Relaxed surfaces of Ti11O18 (P1)

Miller indices refer to the conventional cell with roughly a = 5.5 Å, b = 7.4 Å, c = 8.7 Å, alpha = 113.1°, beta = 105.5°, gamma = 96.0°. A slab's termination, or an adsorbate's site, needn't be the most stable one. Unless it was free, the lattice is the bulk crystal's, which may come from another functional.

A (101) slab with H added as an adsorbate (1 H, 36 O and 22 Ti atoms, net moment 1.2 μB), relaxed in r2SCAN with the first 29 atoms held:
59
Lattice="7.4261 0 0 -2.8562 11.1203 0 0 0 20.8433" pbc="T T F"
O 3.886 4.615 6.129
O 1.862 10.967 6.133
O -0.12 0.953 6.166
O 1.267 3.468 6.172
O 5.092 7.332 6.219
O 0.577 8.518 6.243
Ti 3.564 6.413 6.626
Ti 0.133 10.206 6.615
Ti 3.583 10.394 6.647
Ti -0.472 2.747 6.687
Ti 3.033 2.978 6.662
O -1.796 9.901 7.233
O 2.595 1.107 7.25
O 5.04 2.441 7.255
O 1.758 6.217 7.347
O 3.161 8.541 7.291
O -0.8 4.709 7.422
Ti 1.039 4.551 7.937
Ti 1.3 8.123 7.941
Ti 5.2 8.069 7.926
Ti 0.825 0.687 8.042
Ti 4.855 4.427 7.967
Ti 4.472 0.613 8.094
O 0.941 9.928 8.308
O 6.347 0.004 8.423
O 0.288 2.563 8.432
O 2.885 3.748 8.414
O 4.318 6.28 8.448
O -0.494 7.497 8.547
O 1.307 0.206 9.826
O 3.985 1.363 9.797
O 5.296 3.836 9.796
O 0.553 4.969 9.842
O 1.894 7.555 9.787
O 4.555 8.678 9.781
Ti 3.411 3.172 10.318
Ti -0.004 6.857 10.345
Ti -0.293 3.187 10.399
Ti 3.7 6.855 10.352
Ti 4.06 10.575 10.373
O 3.22 5.083 11.041
O 6.673 1.399 11.083
O 1.653 2.783 11.097
O 5.617 6.432 11.08
O 2.32 10.234 11.194
O -0.235 8.586 11.389
Ti 1.745 8.401 11.546
Ti 1.318 0.836 11.565
Ti 4.547 0.997 11.551
Ti 5.279 4.534 11.644
Ti -2.11 8.551 11.617
O 4.47 2.857 12.046
Ti 1.414 4.76 11.982
O 1.094 6.544 12.083
O 3.535 7.866 12.08
O -2.386 10.339 12.149
O -0.366 4.157 12.201
O 2.989 0.523 12.319
H 2.123 4.346 13.497

A (101) slab (36 O and 22 Ti atoms, net moment 1.9 μB), relaxed in r2SCAN with the first 29 atoms held:
58
Lattice="7.4261 0 0 -2.8562 11.1203 0 0 0 20.8433" pbc="T T F"
O 3.886 4.615 6.129
O 1.862 10.967 6.133
O -0.12 0.953 6.166
O 1.267 3.468 6.172
O 5.092 7.332 6.219
O 0.577 8.518 6.243
Ti 3.564 6.413 6.626
Ti 0.133 10.206 6.615
Ti 3.583 10.394 6.647
Ti -0.472 2.747 6.687
Ti 3.033 2.978 6.662
O -1.796 9.901 7.233
O 2.595 1.107 7.25
O 5.04 2.441 7.255
O 1.758 6.217 7.347
O 3.161 8.541 7.291
O -0.8 4.709 7.422
Ti 1.039 4.551 7.937
Ti 1.3 8.123 7.941
Ti 5.2 8.069 7.926
Ti 0.825 0.687 8.042
Ti 4.855 4.427 7.967
Ti 4.472 0.613 8.094
O 0.941 9.928 8.308
O 6.347 0.004 8.423
O 0.288 2.563 8.432
O 2.885 3.748 8.414
O 4.318 6.28 8.448
O -0.494 7.497 8.547
O 1.289 0.197 9.83
O 3.989 1.354 9.808
O 5.305 3.824 9.802
O 1.897 7.574 9.809
O 4.545 8.69 9.777
O 0.556 4.979 9.853
Ti 3.426 3.17 10.32
Ti -0.293 3.135 10.379
Ti 0.011 6.941 10.401
Ti 3.719 6.888 10.351
Ti 4.025 10.574 10.38
O 6.655 1.391 11.1
O 1.648 2.767 11.096
O 3.226 5.088 11.086
O 5.616 6.453 11.112
O 2.303 10.26 11.206
O -0.268 8.675 11.407
Ti 1.332 0.829 11.562
Ti 4.546 1.012 11.568
Ti 5.288 4.555 11.624
Ti 1.318 4.824 11.634
Ti 1.704 8.41 11.583
Ti -2.132 8.579 11.624
O 4.447 2.888 12.073
O 1.064 6.601 12.109
O 3.515 7.88 12.088
O -0.38 4.126 12.185
O -2.418 10.369 12.164
O 2.984 0.545 12.357
